Relaxed surfaces of Zn7Mo6O24 (P-1)

Miller indices refer to the conventional cell with roughly a = 7.1 Å, b = 8.3 Å, c = 10.2 Å, alpha = 103.3°, beta = 105.6°, gamma = 100.9°. A slab's termination, or an adsorbate's site, needn't be the most stable one. Unless it was free, the lattice is the bulk crystal's, which may come from another functional.

A (-111) slab with H added as an adsorbate (1 H, 12 Mo, 48 O and 14 Zn atoms, net moment 1 μB), relaxed in r2SCAN+U with the first 20 atoms held:
75
Lattice="-0.0366 9.6922 0 -10.5239 0 0 0 0 26.054" pbc="T T F"
O -5.369 8.322 6.206
O -1.484 5.617 6.371
O -9.764 3.347 6.714
O -5.809 1.257 7.069
O -1.846 8.288 7.089
Mo -5.633 9.252 7.578
Mo -1.492 6.665 7.689
O -0.687 1.263 7.991
Mo -10.006 2.553 8.182
Zn -2.172 0.115 8.372
Zn -6.484 2.513 8.371
O -7.149 8.629 8.41
O -10.343 6.562 8.507
O -8.336 1.936 8.7
Zn -8.631 7.415 8.678
O -4.156 9.113 8.657
O -2.782 6.055 8.835
O -5.691 4.084 9.195
Zn -2.92 3.911 9.276
O -0.15 3.738 9.356
O -3.246 2.045 9.243
O -8.021 5.816 9.736
O -1.745 8.523 9.804
O -6.068 1.161 9.86
O -9.319 8.842 9.956
O -5.314 6.798 10.054
Mo -6.329 5.398 10.237
Zn -3.529 7.656 10.181
Zn -7.905 0.552 10.323
Zn -9.953 5.188 10.328
Mo -4.331 1.195 10.559
Mo -0.28 8.388 10.944
O -2.247 4.472 11.016
O -9.079 1.6 11.509
O -10.427 6.657 11.515
O -4.007 9.363 11.468
O -4.306 2.427 11.866
O -6.252 4.871 11.884
O -9.209 4.326 12.012
O -3.043 6.976 12.023
O -7.231 9.135 11.983
O -0.866 9.208 12.398
Mo -2.564 5.279 12.573
Mo -8.999 2.727 12.9
Zn -5.419 3.365 13.135
Zn -9.719 5.832 13.246
Zn -3.414 8.552 13.209
Mo -7.107 8.402 13.546
O -7.248 2.795 13.636
O -4.014 4.731 13.615
O -1.039 5.081 13.616
O -8.285 7.096 13.667
O -5.399 7.821 13.741
Zn -0.59 0.317 14.132
O -10.2 1.975 14.102
O -2.636 0.318 14.321
Zn -4.78 6.176 14.693
O -4.917 2.124 14.835
O -7.413 9.62 14.799
O -9.229 4.501 14.874
O -3.057 7.101 14.864
O -0.387 8.318 15.093
Zn -6.785 1.684 15.233
Zn -0.623 4.086 15.286
O -6.312 5.332 15.394
Mo -3.262 1.667 15.468
O -2.016 2.895 15.795
Mo -1.594 7.325 15.965
Mo -7.786 4.552 16.056
O -0.956 5.742 16.4
O -7.439 2.882 16.57
O -3.583 0.795 17.088
H -3.082 9.685 17.285
O -8.275 5.401 17.42
O -2.113 8.171 17.36

A (-111) slab with H added as an adsorbate (1 H, 12 Mo, 48 O and 14 Zn atoms, net moment 1 μB), relaxed in r2SCAN+U with the first 20 atoms held:
75
Lattice="-0.0366 9.6922 0 -10.5239 0 0 0 0 26.054" pbc="T T F"
O -5.369 8.322 6.206
O -1.484 5.617 6.371
O -9.764 3.347 6.714
O -5.809 1.257 7.069
O -1.846 8.288 7.089
Mo -5.633 9.252 7.578
Mo -1.492 6.665 7.689
O -0.687 1.263 7.991
Mo -10.006 2.553 8.182
Zn -2.172 0.115 8.372
Zn -6.484 2.513 8.371
O -7.149 8.629 8.41
O -10.343 6.562 8.507
O -8.336 1.936 8.7
Zn -8.631 7.415 8.678
O -4.156 9.113 8.657
O -2.782 6.055 8.835
O -5.691 4.084 9.195
Zn -2.92 3.911 9.276
O -0.15 3.738 9.356
O -3.248 2.04 9.258
O -8.021 5.815 9.719
O -1.737 8.54 9.816
O -6.065 1.161 9.866
O -5.319 6.807 10.032
O -9.32 8.851 9.961
Mo -6.329 5.406 10.224
Zn -3.528 7.659 10.164
Zn -7.901 0.555 10.33
Zn -9.958 5.199 10.311
Mo -4.331 1.187 10.575
O -2.257 4.447 11.015
Mo -0.276 8.404 10.959
O -9.071 1.597 11.534
O -10.406 6.67 11.505
O -3.995 9.359 11.487
O -4.318 2.42 11.885
O -6.257 4.893 11.876
O -9.188 4.328 11.982
O -3.022 6.957 11.973
O -7.219 9.13 11.982
O -0.848 9.205 12.436
Mo -2.57 5.269 12.567
Mo -8.992 2.751 12.901
Zn -5.424 3.411 13.116
Zn -9.702 5.84 13.223
Zn -3.377 8.479 13.21
Mo -7.09 8.404 13.547
O -7.231 2.801 13.624
O -4.022 4.749 13.615
O -1.016 5.064 13.563
O -8.277 7.104 13.673
O -5.393 7.816 13.739
O -10.21 2.016 14.114
Zn -0.496 0.292 14.178
O -2.651 0.337 14.281
O -9.2 4.498 14.818
Zn -4.714 6.203 14.763
O -3.023 7.139 14.834
O -7.387 9.635 14.798
O -4.916 2.148 14.88
Zn -6.818 1.71 15.232
Zn -0.625 3.995 15.189
O -0.342 8.402 15.235
O -6.287 5.35 15.383
Mo -3.313 1.549 15.458
O -2.093 2.815 15.626
Mo -7.779 4.586 16.021
Mo -1.511 7.239 16.001
O -1.072 5.558 16.328
O -7.44 2.922 16.567
O -3.552 0.748 16.942
O -8.299 5.462 17.359
H -2.81 8.788 17.483
O -2.143 8.08 17.558

A (-111) slab with H added as an adsorbate (1 H, 12 Mo, 48 O and 14 Zn atoms, net moment 1 μB), relaxed in r2SCAN+U with the first 20 atoms held:
75
Lattice="-0.0366 9.6922 0 -10.5239 0 0 0 0 26.054" pbc="T T F"
O -5.369 8.322 6.206
O -1.484 5.617 6.371
O -9.764 3.347 6.714
O -5.809 1.257 7.069
O -1.846 8.288 7.089
Mo -5.633 9.252 7.578
Mo -1.492 6.665 7.689
O -0.687 1.263 7.991
Mo -10.006 2.553 8.182
Zn -2.172 0.115 8.372
Zn -6.484 2.513 8.371
O -7.149 8.629 8.41
O -10.343 6.562 8.507
O -8.336 1.936 8.7
Zn -8.631 7.415 8.678
O -4.156 9.113 8.657
O -2.782 6.055 8.835
O -5.691 4.084 9.195
Zn -2.92 3.911 9.276
O -0.15 3.738 9.356
O -3.236 2.03 9.22
O -8.02 5.819 9.705
O -1.718 8.544 9.812
O -6.066 1.147 9.853
O -5.329 6.813 10.013
O -9.31 8.843 9.972
Zn -3.521 7.637 10.133
Mo -6.329 5.409 10.219
Zn -7.884 0.538 10.332
Zn -9.964 5.223 10.271
Mo -4.313 1.154 10.532
O -2.35 4.472 11.038
Mo -0.271 8.41 10.966
O -9.087 1.551 11.546
O -10.4 6.667 11.503
O -3.982 9.344 11.466
O -4.294 2.384 11.835
O -9.14 4.3 11.905
O -6.259 4.908 11.876
O -3.009 6.961 11.923
O -7.181 9.095 11.989
O -0.843 9.209 12.446
Mo -2.539 5.32 12.618
Mo -8.966 2.758 12.862
Zn -5.392 3.365 13.052
Zn -9.66 5.818 13.175
Zn -3.349 8.461 13.187
O -7.2 2.727 13.543
O -0.946 4.969 13.496
O -4.029 4.686 13.579
Mo -7.06 8.382 13.56
O -8.25 7.083 13.683
O -5.355 7.81 13.792
O -10.236 2.075 14.116
Zn -0.532 0.342 14.175
O -2.66 0.257 14.343
O -2.855 6.88 14.588
O -9.062 4.455 14.669
Zn -4.68 6.142 14.721
O -4.922 2.126 14.834
O -7.396 9.618 14.793
Zn -0.578 3.794 15.02
Zn -6.801 1.693 15.196
O -0.391 8.469 15.259
Mo -3.339 1.527 15.476
O -6.263 5.414 15.493
O -2.119 2.8 15.634
Mo -7.773 4.585 15.978
Mo -1.55 7.278 15.986
O -0.74 5.446 16.235
O -7.437 2.922 16.515
H -0.036 5.459 16.903
O -3.627 0.829 16.982
O -8.521 5.415 17.258
O -2.447 7.64 17.365

A (-111) slab with H added as an adsorbate (1 H, 12 Mo, 48 O and 14 Zn atoms, net moment 1 μB), relaxed in r2SCAN+U with the first 20 atoms held:
75
Lattice="-0.0366 9.6922 0 -10.5239 0 0 0 0 26.054" pbc="T T F"
O -5.369 8.322 6.206
O -1.484 5.617 6.371
O -9.764 3.347 6.714
O -5.809 1.257 7.069
O -1.846 8.288 7.089
Mo -5.633 9.252 7.578
Mo -1.492 6.665 7.689
O -0.687 1.263 7.991
Mo -10.006 2.553 8.182
Zn -2.172 0.115 8.372
Zn -6.484 2.513 8.371
O -7.149 8.629 8.41
O -10.343 6.562 8.507
O -8.336 1.936 8.7
Zn -8.631 7.415 8.678
O -4.156 9.113 8.657
O -2.782 6.055 8.835
O -5.691 4.084 9.195
Zn -2.92 3.911 9.276
O -0.15 3.738 9.356
O -3.24 2.044 9.256
O -8.026 5.81 9.725
O -6.048 1.146 9.844
O -1.754 8.522 9.801
O -9.351 8.886 9.922
O -5.315 6.794 10.05
Mo -6.335 5.398 10.231
Zn -3.537 7.658 10.177
Zn -7.873 0.522 10.32
Zn -9.95 5.175 10.342
Mo -4.329 1.199 10.569
Mo -0.284 8.382 10.928
O -2.218 4.458 11.006
O -10.365 6.679 11.515
O -3.986 9.388 11.504
O -8.759 1.623 11.657
O -7.22 8.887 11.84
O -4.358 2.45 11.867
O -6.273 4.869 11.878
O -9.258 4.302 12.015
O -3.017 6.979 11.999
O -0.871 9.216 12.382
Mo -2.575 5.266 12.554
Mo -8.955 2.788 13.014
Zn -5.414 3.411 13.158
Zn -3.347 8.523 13.211
Zn -9.736 5.836 13.27
Mo -7.065 8.315 13.466
O -4.021 4.765 13.613
O -1.076 5.162 13.631
O -8.207 6.992 13.722
O -5.353 7.795 13.714
O -7.23 3.07 13.892
O -10.099 1.846 14.099
Zn -0.446 0.189 14.15
O -2.552 0.271 14.379
O -7.381 9.642 14.605
O -4.877 2.062 14.797
O -9.312 4.377 14.764
Zn -4.707 6.207 14.766
O -3.05 7.18 14.927
O -0.289 8.197 15.059
Zn -6.744 1.609 15.288
Zn -0.648 4.144 15.318
Mo -3.255 1.58 15.456
O -6.164 5.313 15.514
O -2.077 2.899 15.553
Mo -7.672 4.391 15.781
Mo -1.541 7.302 16
O -1.028 5.678 16.471
O -7.458 2.774 16.589
O -3.525 0.952 16.993
O -8.447 5.288 17.261
O -1.918 8.159 17.403
H -8.234 4.936 18.133

A (-111) slab with H added as an adsorbate (1 H, 12 Mo, 48 O and 14 Zn atoms, net moment 1 μB), relaxed in r2SCAN+U with the first 20 atoms held:
75
Lattice="-0.0366 9.6922 0 -10.5239 0 0 0 0 26.054" pbc="T T F"
O -5.369 8.322 6.206
O -1.484 5.617 6.371
O -9.764 3.347 6.714
O -5.809 1.257 7.069
O -1.846 8.288 7.089
Mo -5.633 9.252 7.578
Mo -1.492 6.665 7.689
O -0.687 1.263 7.991
Mo -10.006 2.553 8.182
Zn -2.172 0.115 8.372
Zn -6.484 2.513 8.371
O -7.149 8.629 8.41
O -10.343 6.562 8.507
O -8.336 1.936 8.7
Zn -8.631 7.415 8.678
O -4.156 9.113 8.657
O -2.782 6.055 8.835
O -5.691 4.084 9.195
Zn -2.92 3.911 9.276
O -0.15 3.738 9.356
O -3.246 2.046 9.243
O -8.025 5.809 9.744
O -1.746 8.526 9.812
O -6.065 1.156 9.851
O -5.322 6.804 10.045
O -9.32 8.806 9.981
Mo -6.329 5.399 10.236
Zn -3.532 7.657 10.178
Zn -7.908 0.526 10.278
Zn -9.944 5.163 10.358
Mo -4.334 1.202 10.558
O -2.255 4.472 11.028
Mo -0.292 8.364 10.963
O -9.123 1.616 11.392
O -10.462 6.63 11.526
O -4.015 9.366 11.465
O -4.305 2.432 11.866
O -6.247 4.874 11.884
O -3.066 6.975 12.024
O -7.262 9.232 12.017
O -9.228 4.323 12.055
O -0.888 9.163 12.428
Mo -2.571 5.286 12.583
Mo -8.974 2.658 12.833
Zn -5.418 3.372 13.133
Zn -3.432 8.568 13.204
Zn -9.727 5.813 13.278
O -7.254 2.808 13.613
O -4.026 4.75 13.633
O -8.339 7.152 13.645
Mo -7.137 8.439 13.55
O -1.072 5.137 13.672
O -5.44 7.821 13.688
O -10.046 1.824 14.058
Zn -0.612 0.297 14.157
O -2.658 0.346 14.322
Zn -4.839 6.195 14.666
O -4.929 2.146 14.84
O -7.385 9.624 14.846
O -3.137 7.172 14.879
O -9.301 4.609 15.012
Zn -6.816 1.718 15.23
O -0.464 8.351 15.207
Zn -0.699 4.269 15.417
O -6.375 5.401 15.417
Mo -3.267 1.709 15.465
O -1.886 2.817 15.694
Mo -1.731 7.412 16.039
Mo -7.818 4.602 16.13
O -1.144 5.82 16.542
O -7.448 2.916 16.57
O -3.616 0.982 17.146
H -3.175 0.133 17.374
O -2.299 8.29 17.393
O -8.24 5.404 17.546

A (-111) slab with H added as an adsorbate (1 H, 12 Mo, 48 O and 14 Zn atoms, net moment 1 μB), relaxed in r2SCAN+U with the first 20 atoms held:
75
Lattice="-0.0366 9.6922 0 -10.5239 0 0 0 0 26.054" pbc="T T F"
O -5.369 8.322 6.206
O -1.484 5.617 6.371
O -9.764 3.347 6.714
O -5.809 1.257 7.069
O -1.846 8.288 7.089
Mo -5.633 9.252 7.578
Mo -1.492 6.665 7.689
O -0.687 1.263 7.991
Mo -10.006 2.553 8.182
Zn -2.172 0.115 8.372
Zn -6.484 2.513 8.371
O -7.149 8.629 8.41
O -10.343 6.562 8.507
O -8.336 1.936 8.7
Zn -8.631 7.415 8.678
O -4.156 9.113 8.657
O -2.782 6.055 8.835
O -5.691 4.084 9.195
Zn -2.92 3.911 9.276
O -0.15 3.738 9.356
O -3.235 2.041 9.25
O -8.025 5.81 9.723
O -6.042 1.146 9.836
O -1.756 8.52 9.799
O -9.354 8.891 9.916
O -5.31 6.792 10.056
Mo -6.335 5.398 10.23
Zn -3.533 7.654 10.179
Zn -7.872 0.52 10.316
Zn -9.948 5.172 10.348
Mo -4.326 1.194 10.562
Mo -0.284 8.381 10.923
O -2.223 4.458 11.013
O -10.357 6.682 11.514
O -3.976 9.394 11.511
O -8.692 1.637 11.677
O -7.209 8.863 11.807
O -4.354 2.455 11.851
O -6.279 4.864 11.876
O -9.275 4.299 12.024
O -3.006 6.979 12.003
O -0.863 9.229 12.372
Mo -2.582 5.261 12.559
Mo -8.939 2.796 13.033
Zn -5.412 3.399 13.145
Zn -3.351 8.52 13.216
Zn -9.743 5.84 13.276
Mo -7.061 8.315 13.441
O -4.035 4.771 13.617
O -1.087 5.175 13.644
O -8.213 7.004 13.71
O -5.355 7.785 13.7
O -7.217 3.096 13.92
Zn -0.437 0.181 14.147
O -10.071 1.829 14.101
O -2.54 0.265 14.386
O -7.367 9.658 14.565
O -4.862 2.058 14.784
O -9.323 4.385 14.77
Zn -4.722 6.204 14.771
O -3.069 7.19 14.937
O -0.294 8.181 15.047
Zn -6.728 1.602 15.29
Zn -0.652 4.17 15.341
Mo -3.243 1.581 15.453
O -2.068 2.901 15.542
O -6.196 5.357 15.549
Mo -7.671 4.38 15.783
Mo -1.554 7.313 16.001
O -1.053 5.69 16.493
O -7.426 2.766 16.595
O -3.517 0.963 16.994
O -8.484 5.213 17.282
O -1.92 8.192 17.391
H -8.261 4.83 18.139

A (-111) slab (12 Mo, 48 O and 14 Zn atoms), relaxed in r2SCAN+U with the first 20 atoms held:
74
Lattice="-0.0366 9.6922 0 -10.5239 0 0 0 0 26.054" pbc="T T F"
O -5.369 8.322 6.206
O -1.484 5.617 6.371
O -9.764 3.347 6.714
O -5.809 1.257 7.069
O -1.846 8.288 7.089
Mo -5.633 9.252 7.578
Mo -1.492 6.665 7.689
O -0.687 1.263 7.991
Mo -10.006 2.553 8.182
Zn -2.172 0.115 8.372
Zn -6.484 2.513 8.371
O -7.149 8.629 8.41
O -10.343 6.562 8.507
O -8.336 1.936 8.7
Zn -8.631 7.415 8.678
O -4.156 9.113 8.657
O -2.782 6.055 8.835
O -5.691 4.084 9.195
Zn -2.92 3.911 9.276
O -0.15 3.738 9.356
O -3.247 2.043 9.25
O -8.022 5.812 9.723
O -1.743 8.541 9.821
O -6.064 1.16 9.86
O -5.317 6.805 10.047
O -9.32 8.839 9.968
Mo -6.33 5.403 10.227
Zn -3.527 7.659 10.179
Zn -7.905 0.549 10.313
Zn -9.95 5.184 10.329
Mo -4.331 1.194 10.568
O -2.245 4.457 11.012
Mo -0.28 8.394 10.964
O -9.095 1.607 11.48
O -10.416 6.661 11.504
O -4.003 9.367 11.485
O -4.312 2.434 11.87
O -6.268 4.881 11.877
O -9.218 4.327 12.016
O -3.033 6.97 12.01
O -7.234 9.181 12.001
O -0.865 9.175 12.447
Mo -2.579 5.265 12.563
Mo -8.999 2.713 12.884
Zn -5.432 3.396 13.114
Zn -9.716 5.838 13.242
Zn -3.407 8.513 13.217
Mo -7.104 8.419 13.549
O -7.247 2.796 13.617
O -4.036 4.762 13.611
O -1.045 5.119 13.599
O -8.314 7.139 13.666
O -5.41 7.805 13.706
O -10.148 1.919 14.097
Zn -0.536 0.267 14.185
O -2.66 0.322 14.327
Zn -4.781 6.193 14.73
O -4.922 2.184 14.846
O -7.357 9.63 14.824
O -9.245 4.509 14.871
O -3.096 7.153 14.915
Zn -6.812 1.722 15.233
O -0.425 8.355 15.235
Zn -0.651 4.128 15.276
O -6.339 5.365 15.39
Mo -3.308 1.617 15.451
O -2.074 2.885 15.554
Mo -7.809 4.581 16.059
Mo -1.632 7.3 16.054
O -0.997 5.686 16.413
O -7.451 2.913 16.576
O -3.556 0.944 16.971
O -8.306 5.432 17.419
O -2.123 8.003 17.502
